Relaxed structures: SiH on MoSe2

In the stack, the two sheets are strained by up to about 3% to share a cell.

The stack (H6Mo4Se8Si6), relaxed in r2SCAN+rVV10:
24
Lattice="6.6477 0 0 -3.3238 5.757 0 0 0 23.7886" pbc="T T F"
Se 0 1.919 7.004
Se 3.324 1.919 7.005
Se -1.662 4.797 7.005
Se 1.662 4.798 7.005
Mo 0 0 8.659
Mo 3.323 0 8.659
Mo -1.662 2.878 8.659
Mo 1.663 2.879 8.659
Se 0.003 1.919 10.31
Se 3.324 1.919 10.317
Se -1.663 4.796 10.315
Se 1.66 4.799 10.313
H 2.527 0.171 13.077
H -0.8 2.09 13.079
H 2.527 4.007 13.078
Si 2.526 0.17 14.569
Si -0.799 2.089 14.571
Si 2.527 4.007 14.57
Si 0.31 0.17 15.299
Si 3.634 2.089 15.3
Si 0.31 4.008 15.299
H 0.31 0.17 16.79
H 3.634 2.089 16.791
H 0.31 4.008 16.79
